Relaxed structures from a DFT study of Si3N4 (P63/m); β-Si3N4-type structure, in biaxial tension in (11-20)

They can include metastable forms, forms that only their symmetry keeps from distorting, and reference structures, such as a clean host or a free molecule. Many lattices were held, and may come from another functional.

The crystal (Si3N4), relaxed in r2SCAN with its biaxial tensile strain held at 0.8% and its other strains free:
{"group": "P2_1/m", "cell": {"a": 7.56, "b": 2.928, "c": 7.638, "beta": 119.66}, "sites": [["N", "2e", 0.0315, 0.75, 0.7018], ["N", "2e", 0.3, 0.75, 0.333], ["N", "2e", 0.3285, 0.25, 0.0321], ["N", "2e", 0.3339, 0.25, 0.6679], ["Si", "2e", 0.1751, 0.25, 0.7711], ["Si", "2e", 0.2319, 0.25, 0.4085], ["Si", "2e", 0.4046, 0.75, 0.1754]]}

The crystal (Si3N4), relaxed in r2SCAN with its biaxial tensile strain held at 2% and its other strains free:
{"group": "P2_1/m", "cell": {"a": 7.497, "b": 2.963, "c": 7.691, "beta": 119.15}, "sites": [["N", "2e", 0.1654, 0.75, 0.8303], ["N", "2e", 0.174, 0.75, 0.4666], ["N", "2e", 0.1985, 0.25, 0.1632], ["N", "2e", 0.4682, 0.25, 0.7967], ["Si", "2e", 0.0974, 0.25, 0.3243], ["Si", "2e", 0.2664, 0.75, 0.0881], ["Si", "2e", 0.3253, 0.75, 0.7264]]}

The crystal (Si3N4), relaxed in r2SCAN with its biaxial tensile strain held at 4% and its other strains free:
{"group": "P2_1/m", "cell": {"a": 7.392, "b": 3.021, "c": 7.779, "beta": 118.31}, "sites": [["N", "2e", 0.0322, 0.75, 0.7066], ["N", "2e", 0.3035, 0.75, 0.3427], ["N", "2e", 0.3224, 0.25, 0.0359], ["N", "2e", 0.3352, 0.25, 0.6721], ["Si", "2e", 0.1739, 0.25, 0.7782], ["Si", "2e", 0.236, 0.25, 0.4169], ["Si", "2e", 0.3999, 0.75, 0.1766]]}

The crystal (Si3N4), relaxed in r2SCAN with its biaxial tensile strain held at 6% and its other strains free:
{"group": "P2_1/m", "cell": {"a": 7.288, "b": 3.079, "c": 7.864, "beta": 117.44}, "sites": [["N", "2e", 0.0325, 0.75, 0.7107], ["N", "2e", 0.3056, 0.75, 0.3484], ["N", "2e", 0.3194, 0.25, 0.0382], ["N", "2e", 0.3355, 0.25, 0.6743], ["Si", "2e", 0.1731, 0.25, 0.7828], ["Si", "2e", 0.2378, 0.25, 0.4213], ["Si", "2e", 0.3975, 0.75, 0.1779]]}

The crystal (Si3N4), relaxed in r2SCAN with its biaxial tensile strain held at 8% and its other strains free:
{"group": "P2_1/m", "cell": {"a": 7.181, "b": 3.137, "c": 7.96, "beta": 116.7}, "sites": [["N", "2e", 0.1652, 0.75, 0.3245], ["N", "2e", 0.1833, 0.75, 0.9595], ["N", "2e", 0.1934, 0.25, 0.6471], ["N", "2e", 0.4675, 0.25, 0.2849], ["Si", "2e", 0.1044, 0.25, 0.8203], ["Si", "2e", 0.261, 0.75, 0.5752], ["Si", "2e", 0.3279, 0.75, 0.2128]]}

The crystal (Si3N4), relaxed in r2SCAN with its biaxial tensile strain held at 10% and its other strains free:
{"group": "P2_1/m", "cell": {"a": 7.074, "b": 3.195, "c": 8.05, "beta": 115.87}, "sites": [["N", "2e", 0.0319, 0.75, 0.7193], ["N", "2e", 0.3076, 0.75, 0.3575], ["N", "2e", 0.3141, 0.25, 0.0428], ["N", "2e", 0.3341, 0.25, 0.6771], ["Si", "2e", 0.1705, 0.25, 0.7916], ["Si", "2e", 0.2398, 0.25, 0.4282], ["Si", "2e", 0.394, 0.75, 0.1817]]}

The crystal (Si3N4), relaxed in r2SCAN with its biaxial tensile strain held at 12% and its other strains free:
{"group": "P2_1/m", "cell": {"a": 6.961, "b": 3.253, "c": 8.152, "beta": 115.22}, "sites": [["N", "2e", 0.0534, 0.25, 0.3611], ["N", "2e", 0.2672, 0.25, 0.9559], ["N", "2e", 0.308, 0.75, 0.2767], ["N", "2e", 0.3447, 0.75, 0.6779], ["Si", "2e", 0.1905, 0.75, 0.4307], ["Si", "2e", 0.2086, 0.75, 0.8167], ["Si", "2e", 0.3741, 0.25, 0.2049]]}

The crystal (Si3N4), relaxed in r2SCAN with its biaxial tensile strain held at 14% and its other strains free:
{"group": "P2_1/m", "cell": {"a": 6.849, "b": 3.311, "c": 8.23, "beta": 114.21}, "sites": [["N", "2e", 0.0572, 0.25, 0.8646], ["N", "2e", 0.2633, 0.25, 0.4545], ["N", "2e", 0.3036, 0.75, 0.7729], ["N", "2e", 0.3465, 0.75, 0.1785], ["Si", "2e", 0.1926, 0.75, 0.9329], ["Si", "2e", 0.2046, 0.75, 0.3147], ["Si", "2e", 0.3692, 0.25, 0.7016]]}

The crystal (Si3N4), relaxed in r2SCAN with its biaxial tensile strain held at 16% and its other strains free:
{"group": "P2_1/m", "cell": {"a": 6.731, "b": 3.369, "c": 8.305, "beta": 113.13}, "sites": [["N", "2e", 0.0606, 0.25, 0.367], ["N", "2e", 0.26, 0.25, 0.9541], ["N", "2e", 0.299, 0.75, 0.2694], ["N", "2e", 0.3481, 0.75, 0.6789], ["Si", "2e", 0.1945, 0.75, 0.4347], ["Si", "2e", 0.2012, 0.75, 0.8133], ["Si", "2e", 0.3645, 0.25, 0.1991]]}

The crystal (Si3N4), relaxed in r2SCAN with its biaxial tensile strain held at 18% and its other strains free:
{"group": "P2_1/m", "cell": {"a": 6.604, "b": 3.427, "c": 8.369, "beta": 111.85}, "sites": [["N", "2e", 0.0644, 0.25, 0.3693], ["N", "2e", 0.2567, 0.25, 0.9539], ["N", "2e", 0.2948, 0.75, 0.2663], ["N", "2e", 0.3504, 0.75, 0.679], ["Si", "2e", 0.1963, 0.75, 0.4364], ["Si", "2e", 0.1975, 0.75, 0.8118], ["Si", "2e", 0.3593, 0.25, 0.1967]]}

The crystal (Si3N4), relaxed in r2SCAN with its biaxial tensile strain held at 20% and its other strains free:
{"group": "P2_1/m", "cell": {"a": 6.474, "b": 3.485, "c": 8.409, "beta": 110.15}, "sites": [["N", "2e", 0.1473, 0.25, 0.3213], ["N", "2e", 0.209, 0.25, 0.7372], ["N", "2e", 0.2469, 0.75, 0.0461], ["N", "2e", 0.4312, 0.75, 0.6279], ["Si", "2e", 0.1456, 0.75, 0.805], ["Si", "2e", 0.302, 0.25, 0.5622], ["Si", "2e", 0.307, 0.25, 0.1901]]}

The crystal (Si3N4), relaxed in r2SCAN with its biaxial tensile strain held at 22% and its other strains free:
{"group": "P2_1/m", "cell": {"a": 6.329, "b": 3.543, "c": 8.423, "beta": 107.95}, "sites": [["N", "2e", 0.0733, 0.25, 0.3743], ["N", "2e", 0.2494, 0.25, 0.9548], ["N", "2e", 0.288, 0.75, 0.2597], ["N", "2e", 0.3551, 0.75, 0.6775], ["Si", "2e", 0.1885, 0.75, 0.8086], ["Si", "2e", 0.1992, 0.75, 0.439], ["Si", "2e", 0.3494, 0.25, 0.1943]]}

The crystal (Si3N4), relaxed in r2SCAN with its biaxial tensile strain held at 22.5% and its other strains free, with forces of up to 0.10 eV/Å left:
{"group": "P2_1/m", "cell": {"a": 6.281, "b": 3.558, "c": 8.414, "beta": 107.17}, "sites": [["N", "2e", 0.0741, 0.25, 0.3745], ["N", "2e", 0.2486, 0.25, 0.9558], ["N", "2e", 0.2875, 0.75, 0.2592], ["N", "2e", 0.3559, 0.75, 0.6772], ["Si", "2e", 0.1877, 0.75, 0.8092], ["Si", "2e", 0.1991, 0.75, 0.44], ["Si", "2e", 0.3479, 0.25, 0.1949]]}

The crystal (Si3N4), relaxed in r2SCAN with its biaxial tensile strain held at 22% and its other strains free:
{"group": "P2_1/m", "cell": {"a": 6.343, "b": 3.543, "c": 8.145, "beta": 103.28}, "sites": [["N", "2e", 0.028, 0.25, 0.8909], ["N", "2e", 0.2463, 0.25, 0.4676], ["N", "2e", 0.2739, 0.75, 0.7783], ["N", "2e", 0.3723, 0.75, 0.1902], ["Si", "2e", 0.1697, 0.75, 0.9647], ["Si", "2e", 0.1998, 0.75, 0.3248], ["Si", "2e", 0.3462, 0.25, 0.7058]]}

The crystal (Si3N4), relaxed in r2SCAN with its biaxial tensile strain held at 21% and its other strains free:
{"group": "P2_1/m", "cell": {"a": 6.401, "b": 3.514, "c": 8.417, "beta": 109.07}, "sites": [["N", "2e", 0.071, 0.25, 0.3732], ["N", "2e", 0.2512, 0.25, 0.9543], ["N", "2e", 0.2895, 0.75, 0.2612], ["N", "2e", 0.3539, 0.75, 0.6781], ["Si", "2e", 0.1908, 0.75, 0.8092], ["Si", "2e", 0.1986, 0.75, 0.4384], ["Si", "2e", 0.3519, 0.25, 0.1946]]}

The crystal (Si3N4), relaxed in r2SCAN with its biaxial tensile strain held at 21.5% and its other strains free:
{"group": "P2_1/m", "cell": {"a": 6.354, "b": 3.529, "c": 8.408, "beta": 108.31}, "sites": [["N", "2e", 0.1455, 0.25, 0.3227], ["N", "2e", 0.211, 0.25, 0.7394], ["N", "2e", 0.2498, 0.75, 0.0452], ["N", "2e", 0.4281, 0.75, 0.6263], ["Si", "2e", 0.1498, 0.75, 0.8051], ["Si", "2e", 0.3015, 0.25, 0.5611], ["Si", "2e", 0.3102, 0.25, 0.1907]]}

The crystal (Si3N4), relaxed in r2SCAN with its biaxial tensile strain held at 21% and its other strains free:
{"group": "P2_1/m", "cell": {"a": 6.378, "b": 3.514, "c": 8.125, "beta": 104.2}, "sites": [["N", "2e", 0.0272, 0.25, 0.8907], ["N", "2e", 0.248, 0.25, 0.4663], ["N", "2e", 0.2739, 0.75, 0.7787], ["N", "2e", 0.3717, 0.75, 0.1893], ["Si", "2e", 0.1696, 0.75, 0.9648], ["Si", "2e", 0.202, 0.75, 0.3245], ["Si", "2e", 0.3464, 0.25, 0.7064]]}

The crystal (Si3N4), relaxed in r2SCAN with its biaxial tensile strain held at 20.5% and its other strains free:
{"group": "P2_1/m", "cell": {"a": 6.436, "b": 3.5, "c": 8.411, "beta": 109.59}, "sites": [["N", "2e", 0.0699, 0.25, 0.8727], ["N", "2e", 0.2521, 0.25, 0.4541], ["N", "2e", 0.2902, 0.75, 0.7619], ["N", "2e", 0.3533, 0.75, 0.1783], ["Si", "2e", 0.1919, 0.75, 0.3095], ["Si", "2e", 0.1983, 0.75, 0.9381], ["Si", "2e", 0.3531, 0.25, 0.6948]]}

The crystal (Si3N4), relaxed in PBEsol with its biaxial tensile strain held at 0.8% and its other strains free:
{"group": "P2_1/m", "cell": {"a": 7.584, "b": 2.935, "c": 7.663, "beta": 119.66}, "sites": [["N", "2e", 0.1661, 0.75, 0.332], ["N", "2e", 0.1717, 0.75, 0.9694], ["N", "2e", 0.1985, 0.25, 0.6672], ["N", "2e", 0.4702, 0.25, 0.2995], ["Si", "2e", 0.095, 0.25, 0.826], ["Si", "2e", 0.2661, 0.75, 0.5911], ["Si", "2e", 0.3264, 0.75, 0.2306]]}

The crystal (Si3N4), relaxed in PBEsol with its biaxial tensile strain held at 2% and its other strains free:
{"group": "P2_1/m", "cell": {"a": 7.516, "b": 2.97, "c": 7.716, "beta": 119.14}, "sites": [["N", "2e", 0.0301, 0.75, 0.7022], ["N", "2e", 0.3031, 0.75, 0.3369], ["N", "2e", 0.3257, 0.25, 0.0321], ["N", "2e", 0.3345, 0.25, 0.6698], ["Si", "2e", 0.1731, 0.25, 0.7722], ["Si", "2e", 0.2358, 0.25, 0.4125], ["Si", "2e", 0.403, 0.75, 0.1743]]}

The crystal (Si3N4), relaxed in PBEsol with its biaxial tensile strain held at 4% and its other strains free:
{"group": "P2_1/m", "cell": {"a": 7.403, "b": 3.028, "c": 7.804, "beta": 118.3}, "sites": [["N", "2e", 0.0304, 0.75, 0.7058], ["N", "2e", 0.3055, 0.75, 0.3432], ["N", "2e", 0.3219, 0.25, 0.0348], ["N", "2e", 0.3349, 0.25, 0.6724], ["Si", "2e", 0.1722, 0.25, 0.7772], ["Si", "2e", 0.2386, 0.25, 0.4179], ["Si", "2e", 0.4002, 0.75, 0.1753]]}

The crystal (Si3N4), relaxed in PBEsol with its biaxial tensile strain held at 6% and its other strains free:
{"group": "P2_1/m", "cell": {"a": 7.288, "b": 3.086, "c": 7.89, "beta": 117.43}, "sites": [["N", "2e", 0.1651, 0.75, 0.3256], ["N", "2e", 0.1811, 0.75, 0.9626], ["N", "2e", 0.1922, 0.25, 0.6508], ["N", "2e", 0.4692, 0.25, 0.2895], ["Si", "2e", 0.1023, 0.25, 0.8233], ["Si", "2e", 0.2594, 0.75, 0.5775], ["Si", "2e", 0.3287, 0.75, 0.2178]]}

The crystal (Si3N4), relaxed in PBEsol with its biaxial tensile strain held at 8% and its other strains free:
{"group": "P2_1/m", "cell": {"a": 7.17, "b": 3.144, "c": 7.982, "beta": 116.63}, "sites": [["N", "2e", 0.0302, 0.75, 0.7152], ["N", "2e", 0.3093, 0.75, 0.3543], ["N", "2e", 0.3158, 0.25, 0.0399], ["N", "2e", 0.3343, 0.25, 0.6762], ["Si", "2e", 0.1696, 0.25, 0.7868], ["Si", "2e", 0.2423, 0.25, 0.4266], ["Si", "2e", 0.3956, 0.75, 0.1783]]}

The crystal (Si3N4), relaxed in PBEsol with its biaxial tensile strain held at 10% and its other strains free:
{"group": "P2_1/m", "cell": {"a": 7.045, "b": 3.202, "c": 8.072, "beta": 115.8}, "sites": [["N", "2e", 0.0485, 0.25, 0.359], ["N", "2e", 0.271, 0.25, 0.9581], ["N", "2e", 0.3093, 0.75, 0.28], ["N", "2e", 0.3442, 0.75, 0.6775], ["Si", "2e", 0.1864, 0.75, 0.4301], ["Si", "2e", 0.2135, 0.75, 0.8201], ["Si", "2e", 0.3767, 0.25, 0.209]]}

The crystal (Si3N4), relaxed in PBEsol with its biaxial tensile strain held at 12% and its other strains free:
{"group": "P2_1/m", "cell": {"a": 6.918, "b": 3.261, "c": 8.153, "beta": 114.83}, "sites": [["N", "2e", 0.0521, 0.25, 0.3631], ["N", "2e", 0.2658, 0.25, 0.9559], ["N", "2e", 0.303, 0.75, 0.2751], ["N", "2e", 0.347, 0.75, 0.6787], ["Si", "2e", 0.1885, 0.75, 0.4335], ["Si", "2e", 0.2095, 0.75, 0.818], ["Si", "2e", 0.37, 0.25, 0.2046]]}

The crystal (Si3N4), relaxed in PBEsol with its biaxial tensile strain held at 14% and its other strains free:
{"group": "P2_1/m", "cell": {"a": 6.78, "b": 3.319, "c": 8.218, "beta": 113.6}, "sites": [["N", "2e", 0.1502, 0.25, 0.3201], ["N", "2e", 0.2027, 0.25, 0.7289], ["N", "2e", 0.2392, 0.75, 0.0456], ["N", "2e", 0.4439, 0.75, 0.6323], ["Si", "2e", 0.1366, 0.75, 0.799], ["Si", "2e", 0.295, 0.25, 0.1838], ["Si", "2e", 0.3094, 0.25, 0.563]]}

The crystal (Si3N4), relaxed in PBEsol with its biaxial tensile strain held at 16% and its other strains free:
{"group": "P2_1/m", "cell": {"a": 6.632, "b": 3.377, "c": 8.265, "beta": 112.04}, "sites": [["N", "2e", 0.1479, 0.25, 0.32], ["N", "2e", 0.2085, 0.25, 0.7325], ["N", "2e", 0.2434, 0.75, 0.0458], ["N", "2e", 0.4407, 0.75, 0.6285], ["Si", "2e", 0.1424, 0.75, 0.8011], ["Si", "2e", 0.2992, 0.25, 0.1848], ["Si", "2e", 0.3084, 0.25, 0.5602]]}

The crystal (Si3N4), relaxed in PBEsol with its biaxial tensile strain held at 18% and its other strains free, with forces of up to 0.14 eV/Å left:
{"group": "P2_1/m", "cell": {"a": 6.434, "b": 3.435, "c": 8.056, "beta": 106.22}, "sites": [["N", "2e", 0.1311, 0.25, 0.3116], ["N", "2e", 0.2254, 0.25, 0.7215], ["N", "2e", 0.2532, 0.75, 0.0367], ["N", "2e", 0.4724, 0.75, 0.6114], ["Si", "2e", 0.1539, 0.75, 0.7933], ["Si", "2e", 0.2986, 0.25, 0.1752], ["Si", "2e", 0.3292, 0.25, 0.5351]]}

The crystal (Si3N4), relaxed in PBEsol with its biaxial tensile strain held at 20% and its other strains free, with forces of up to 0.13 eV/Å left:
{"group": "P2_1/m", "cell": {"a": 6.344, "b": 3.494, "c": 8.057, "beta": 103.73}, "sites": [["N", "2e", 0.0284, 0.25, 0.3892], ["N", "2e", 0.2437, 0.25, 0.9679], ["N", "2e", 0.2744, 0.75, 0.2774], ["N", "2e", 0.3711, 0.75, 0.6886], ["Si", "2e", 0.1712, 0.75, 0.466], ["Si", "2e", 0.2002, 0.75, 0.8273], ["Si", "2e", 0.3445, 0.25, 0.2065]]}

The crystal (Si3N4), relaxed in PBEsol with its biaxial tensile strain held at 17% and its other strains free:
{"group": "P2_1/m", "cell": {"a": 6.552, "b": 3.406, "c": 8.276, "beta": 111.04}, "sites": [["N", "2e", 0.0605, 0.25, 0.3738], ["N", "2e", 0.2544, 0.25, 0.9545], ["N", "2e", 0.2889, 0.75, 0.2662], ["N", "2e", 0.3536, 0.75, 0.68], ["Si", "2e", 0.1915, 0.75, 0.4416], ["Si", "2e", 0.1986, 0.75, 0.8149], ["Si", "2e", 0.3544, 0.25, 0.1984]]}

The crystal (Si3N4), relaxed in PBEsol with its biaxial tensile strain held at 17.5% and its other strains free:
{"group": "P2_1/m", "cell": {"a": 6.511, "b": 3.421, "c": 8.277, "beta": 110.47}, "sites": [["N", "2e", 0.0609, 0.25, 0.3746], ["N", "2e", 0.2529, 0.25, 0.9549], ["N", "2e", 0.288, 0.75, 0.266], ["N", "2e", 0.3542, 0.75, 0.6801], ["Si", "2e", 0.1915, 0.75, 0.443], ["Si", "2e", 0.1972, 0.75, 0.8149], ["Si", "2e", 0.3528, 0.25, 0.1984]]}

The crystal (Si3N4), relaxed in PBEsol with its biaxial tensile strain held at 17.5% and its other strains free:
{"group": "P2_1/m", "cell": {"a": 6.474, "b": 3.421, "c": 8.035, "beta": 106.5}, "sites": [["N", "2e", 0.0256, 0.25, 0.3879], ["N", "2e", 0.2483, 0.25, 0.9639], ["N", "2e", 0.2755, 0.75, 0.2795], ["N", "2e", 0.3692, 0.75, 0.6885], ["Si", "2e", 0.1695, 0.75, 0.4648], ["Si", "2e", 0.2046, 0.75, 0.8259], ["Si", "2e", 0.3472, 0.25, 0.2076]]}

The crystal (Si3N4), relaxed in PBEsol with its biaxial tensile strain held at 17% and its other strains free:
{"group": "P2_1/m", "cell": {"a": 6.496, "b": 3.406, "c": 8.024, "beta": 106.94}, "sites": [["N", "2e", 0.0248, 0.25, 0.3875], ["N", "2e", 0.2499, 0.25, 0.9634], ["N", "2e", 0.2749, 0.75, 0.2794], ["N", "2e", 0.3693, 0.75, 0.6883], ["Si", "2e", 0.1692, 0.75, 0.4644], ["Si", "2e", 0.2064, 0.75, 0.826], ["Si", "2e", 0.3473, 0.25, 0.2077]]}

The crystal (Si3N4), relaxed in PBEsol with its biaxial tensile strain held at 16.5% and its other strains free:
{"group": "P2_1/m", "cell": {"a": 6.591, "b": 3.392, "c": 8.269, "beta": 111.52}, "sites": [["N", "2e", 0.0598, 0.25, 0.3727], ["N", "2e", 0.2555, 0.25, 0.9544], ["N", "2e", 0.2902, 0.75, 0.2669], ["N", "2e", 0.3528, 0.75, 0.68], ["Si", "2e", 0.1914, 0.75, 0.4407], ["Si", "2e", 0.1997, 0.75, 0.8151], ["Si", "2e", 0.356, 0.25, 0.1987]]}

The crystal (Si3N4), relaxed in PBEsol with its biaxial tensile strain held at 16.75% and its other strains free:
{"group": "P2_1/m", "cell": {"a": 6.57, "b": 3.399, "c": 8.268, "beta": 111.21}, "sites": [["N", "2e", 0.06, 0.25, 0.3734], ["N", "2e", 0.2547, 0.25, 0.9542], ["N", "2e", 0.2894, 0.75, 0.2668], ["N", "2e", 0.3538, 0.75, 0.6802], ["Si", "2e", 0.1913, 0.75, 0.4417], ["Si", "2e", 0.199, 0.75, 0.8147], ["Si", "2e", 0.3546, 0.25, 0.1983]]}

The crystal (Si3N4), relaxed in PBEsol with its biaxial tensile strain held at 16.5% and its other strains free:
{"group": "P2_1/m", "cell": {"a": 6.521, "b": 3.392, "c": 8.012, "beta": 107.35}, "sites": [["N", "2e", 0.1314, 0.25, 0.3114], ["N", "2e", 0.2238, 0.25, 0.7196], ["N", "2e", 0.2497, 0.75, 0.0367], ["N", "2e", 0.4753, 0.75, 0.6131], ["Si", "2e", 0.1517, 0.75, 0.7914], ["Si", "2e", 0.2928, 0.25, 0.1735], ["Si", "2e", 0.3313, 0.25, 0.5357]]}

The crystal (Si3N4), relaxed in PBEsol with its biaxial tensile strain held at 16.25% and its other strains free:
{"group": "P2_1/m", "cell": {"a": 6.611, "b": 3.384, "c": 8.265, "beta": 111.75}, "sites": [["N", "2e", 0.0595, 0.25, 0.3722], ["N", "2e", 0.256, 0.25, 0.9544], ["N", "2e", 0.2909, 0.75, 0.2673], ["N", "2e", 0.3525, 0.75, 0.68], ["Si", "2e", 0.1914, 0.75, 0.4403], ["Si", "2e", 0.2003, 0.75, 0.8152], ["Si", "2e", 0.3568, 0.25, 0.1989]]}

The crystal (Si3N4), relaxed in RPBE with its biaxial tensile strain held at 0.8% and its other strains free:
{"group": "P2_1/m", "cell": {"a": 7.654, "b": 2.962, "c": 7.732, "beta": 119.67}, "sites": [["N", "2e", 0.1662, 0.75, 0.3321], ["N", "2e", 0.1717, 0.75, 0.9677], ["N", "2e", 0.2005, 0.25, 0.6675], ["N", "2e", 0.4684, 0.25, 0.2976], ["Si", "2e", 0.0953, 0.25, 0.8244], ["Si", "2e", 0.2683, 0.75, 0.5917], ["Si", "2e", 0.3246, 0.75, 0.2287]]}

The crystal (Si3N4), relaxed in RPBE with its biaxial tensile strain held at 2% and its other strains free:
{"group": "P2_1/m", "cell": {"a": 7.592, "b": 2.997, "c": 7.785, "beta": 119.16}, "sites": [["N", "2e", 0.032, 0.75, 0.7041], ["N", "2e", 0.3009, 0.75, 0.3363], ["N", "2e", 0.3259, 0.25, 0.0337], ["N", "2e", 0.3344, 0.25, 0.6695], ["Si", "2e", 0.175, 0.25, 0.7739], ["Si", "2e", 0.2333, 0.25, 0.4116], ["Si", "2e", 0.4029, 0.75, 0.176]]}

The crystal (Si3N4), relaxed in RPBE with its biaxial tensile strain held at 4% and its other strains free:
{"group": "P2_1/m", "cell": {"a": 7.488, "b": 3.056, "c": 7.876, "beta": 118.35}, "sites": [["N", "2e", 0.0324, 0.75, 0.7074], ["N", "2e", 0.3031, 0.75, 0.3421], ["N", "2e", 0.3225, 0.25, 0.0359], ["N", "2e", 0.335, 0.25, 0.6718], ["Si", "2e", 0.1743, 0.25, 0.7784], ["Si", "2e", 0.2355, 0.25, 0.4163], ["Si", "2e", 0.4002, 0.75, 0.1769]]}

The crystal (Si3N4), relaxed in RPBE with its biaxial tensile strain held at 6% and its other strains free:
{"group": "P2_1/m", "cell": {"a": 7.384, "b": 3.115, "c": 7.965, "beta": 117.5}, "sites": [["N", "2e", 0.0327, 0.75, 0.2117], ["N", "2e", 0.3046, 0.75, 0.8471], ["N", "2e", 0.3196, 0.25, 0.5383], ["N", "2e", 0.3349, 0.25, 0.1735], ["Si", "2e", 0.1735, 0.25, 0.283], ["Si", "2e", 0.2371, 0.25, 0.9204], ["Si", "2e", 0.3983, 0.75, 0.6783]]}

The crystal (Si3N4), relaxed in RPBE with its biaxial tensile strain held at 8% and its other strains free:
{"group": "P2_1/m", "cell": {"a": 7.278, "b": 3.173, "c": 8.064, "beta": 116.79}, "sites": [["N", "2e", 0.1657, 0.75, 0.3251], ["N", "2e", 0.1833, 0.75, 0.9596], ["N", "2e", 0.1943, 0.25, 0.6486], ["N", "2e", 0.4676, 0.25, 0.2845], ["Si", "2e", 0.1035, 0.25, 0.8202], ["Si", "2e", 0.2614, 0.75, 0.5761], ["Si", "2e", 0.3275, 0.75, 0.2128]]}

The crystal (Si3N4), relaxed in RPBE with its biaxial tensile strain held at 10% and its other strains free:
{"group": "P2_1/m", "cell": {"a": 7.173, "b": 3.232, "c": 8.158, "beta": 116.02}, "sites": [["N", "2e", 0.0491, 0.25, 0.3562], ["N", "2e", 0.272, 0.25, 0.9579], ["N", "2e", 0.3125, 0.75, 0.2806], ["N", "2e", 0.3424, 0.75, 0.6763], ["Si", "2e", 0.1875, 0.75, 0.427], ["Si", "2e", 0.2129, 0.75, 0.8185], ["Si", "2e", 0.3802, 0.25, 0.2089]]}

The crystal (Si3N4), relaxed in RPBE with its biaxial tensile strain held at 12% and its other strains free:
{"group": "P2_1/m", "cell": {"a": 7.065, "b": 3.291, "c": 8.247, "beta": 115.15}, "sites": [["N", "2e", 0.0527, 0.25, 0.3603], ["N", "2e", 0.2679, 0.25, 0.9562], ["N", "2e", 0.3077, 0.75, 0.2765], ["N", "2e", 0.3444, 0.75, 0.6774], ["Si", "2e", 0.1898, 0.75, 0.4296], ["Si", "2e", 0.2092, 0.75, 0.8166], ["Si", "2e", 0.3749, 0.25, 0.2051]]}

The crystal (Si3N4), relaxed in RPBE with its biaxial tensile strain held at 14% and its other strains free:
{"group": "P2_1/m", "cell": {"a": 6.952, "b": 3.35, "c": 8.328, "beta": 114.16}, "sites": [["N", "2e", 0.1539, 0.25, 0.3221], ["N", "2e", 0.1969, 0.25, 0.7269], ["N", "2e", 0.2357, 0.75, 0.0447], ["N", "2e", 0.4442, 0.75, 0.637], ["Si", "2e", 0.13, 0.75, 0.7979], ["Si", "2e", 0.2941, 0.25, 0.1851], ["Si", "2e", 0.3086, 0.25, 0.5684]]}

The crystal (Si3N4), relaxed in RPBE with its biaxial tensile strain held at 16% and its other strains free, with forces of up to 0.10 eV/Å left:
{"group": "P2_1/m", "cell": {"a": 6.834, "b": 3.408, "c": 8.396, "beta": 112.97}, "sites": [["N", "2e", 0.0591, 0.25, 0.3654], ["N", "2e", 0.2612, 0.25, 0.9552], ["N", "2e", 0.2991, 0.75, 0.2703], ["N", "2e", 0.3477, 0.75, 0.6781], ["Si", "2e", 0.1928, 0.75, 0.4332], ["Si", "2e", 0.2024, 0.75, 0.8135], ["Si", "2e", 0.3655, 0.25, 0.1999]]}

The crystal (Si3N4), relaxed in RPBE with its biaxial tensile strain held at 18% and its other strains free:
{"group": "P2_1/m", "cell": {"a": 6.712, "b": 3.467, "c": 8.458, "beta": 111.64}, "sites": [["N", "2e", 0.0632, 0.25, 0.8689], ["N", "2e", 0.2572, 0.25, 0.4548], ["N", "2e", 0.2946, 0.75, 0.7669], ["N", "2e", 0.3503, 0.75, 0.179], ["Si", "2e", 0.1947, 0.75, 0.9356], ["Si", "2e", 0.1983, 0.75, 0.3118], ["Si", "2e", 0.36, 0.25, 0.6975]]}

The crystal (Si3N4), relaxed in RPBE with its biaxial tensile strain held at 20% and its other strains free:
{"group": "P2_1/m", "cell": {"a": 6.582, "b": 3.526, "c": 8.502, "beta": 110.0}, "sites": [["N", "2e", 0.1473, 0.25, 0.8207], ["N", "2e", 0.2088, 0.25, 0.2354], ["N", "2e", 0.2464, 0.75, 0.5445], ["N", "2e", 0.433, 0.75, 0.1285], ["Si", "2e", 0.1452, 0.75, 0.3039], ["Si", "2e", 0.3041, 0.25, 0.0623], ["Si", "2e", 0.3057, 0.25, 0.6894]]}

The crystal (Si3N4), relaxed in RPBE with its biaxial tensile strain held at 22% and its other strains free, with forces of up to 0.18 eV/Å left:
{"group": "P2_1/m", "cell": {"a": 6.479, "b": 3.585, "c": 8.257, "beta": 103.56}, "sites": [["N", "2e", 0.1289, 0.25, 0.3076], ["N", "2e", 0.2238, 0.25, 0.7172], ["N", "2e", 0.2509, 0.75, 0.0292], ["N", "2e", 0.4715, 0.75, 0.608], ["Si", "2e", 0.1527, 0.75, 0.7924], ["Si", "2e", 0.296, 0.25, 0.1727], ["Si", "2e", 0.3326, 0.25, 0.5347]]}

The crystal (Si3N4), relaxed in RPBE with its biaxial tensile strain held at 21% and its other strains free:
{"group": "P2_1/m", "cell": {"a": 6.51, "b": 3.555, "c": 8.514, "beta": 108.99}, "sites": [["N", "2e", 0.0683, 0.25, 0.3723], ["N", "2e", 0.2524, 0.25, 0.9566], ["N", "2e", 0.2894, 0.75, 0.2633], ["N", "2e", 0.3537, 0.75, 0.6789], ["Si", "2e", 0.1928, 0.75, 0.8105], ["Si", "2e", 0.1956, 0.75, 0.4383], ["Si", "2e", 0.3523, 0.25, 0.1961]]}

The crystal (Si3N4), relaxed in RPBE with its biaxial tensile strain held at 21.5% and its other strains free:
{"group": "P2_1/m", "cell": {"a": 6.468, "b": 3.57, "c": 8.508, "beta": 108.28}, "sites": [["N", "2e", 0.1452, 0.25, 0.3208], ["N", "2e", 0.2111, 0.25, 0.7366], ["N", "2e", 0.249, 0.75, 0.0429], ["N", "2e", 0.4308, 0.75, 0.6265], ["Si", "2e", 0.1494, 0.75, 0.8037], ["Si", "2e", 0.3044, 0.25, 0.5604], ["Si", "2e", 0.3084, 0.25, 0.1894]]}

The crystal (Si3N4), relaxed in RPBE with its biaxial tensile strain held at 21% and its other strains free:
{"group": "P2_1/m", "cell": {"a": 6.502, "b": 3.555, "c": 8.221, "beta": 104.2}, "sites": [["N", "2e", 0.0244, 0.25, 0.8899], ["N", "2e", 0.2501, 0.25, 0.4686], ["N", "2e", 0.2742, 0.75, 0.781], ["N", "2e", 0.372, 0.75, 0.19], ["Si", "2e", 0.1683, 0.75, 0.9646], ["Si", "2e", 0.205, 0.75, 0.3255], ["Si", "2e", 0.3473, 0.25, 0.7073]]}
